Relaxed crystal structures

MnMoO4 (P-1), relaxed in r2SCAN+U:
{"group": "P-1", "cell": {"a": 7.078, "b": 7.114, "c": 7.168, "alpha": 101.65, "beta": 102.93, "gamma": 84.53}, "sites": [["Mo", "2i", 0.75, 0.2507, -0.0006], ["Mo", "2i", 0.2623, 0.2751, 0.4047], ["Mn", "2i", 0.8089, 0.1776, 0.4937], ["Mn", "2i", 0.8005, 0.7884, 0.1371], ["O", "2i", 0.8649, 0.8507, 0.4632], ["O", "2i", 0.1768, 0.2182, 0.1508], ["O", "2i", 0.8015, 0.4871, 0.1104], ["O", "2i", 0.4971, 0.7654, 0.1045], ["O", "2i", 0.7962, 0.1025, 0.1839], ["O", "2i", 0.1217, 0.8129, 0.1974], ["O", "2i", 0.2233, 0.5219, 0.4802], ["O", "2i", 0.5071, 0.2009, 0.4563]]}
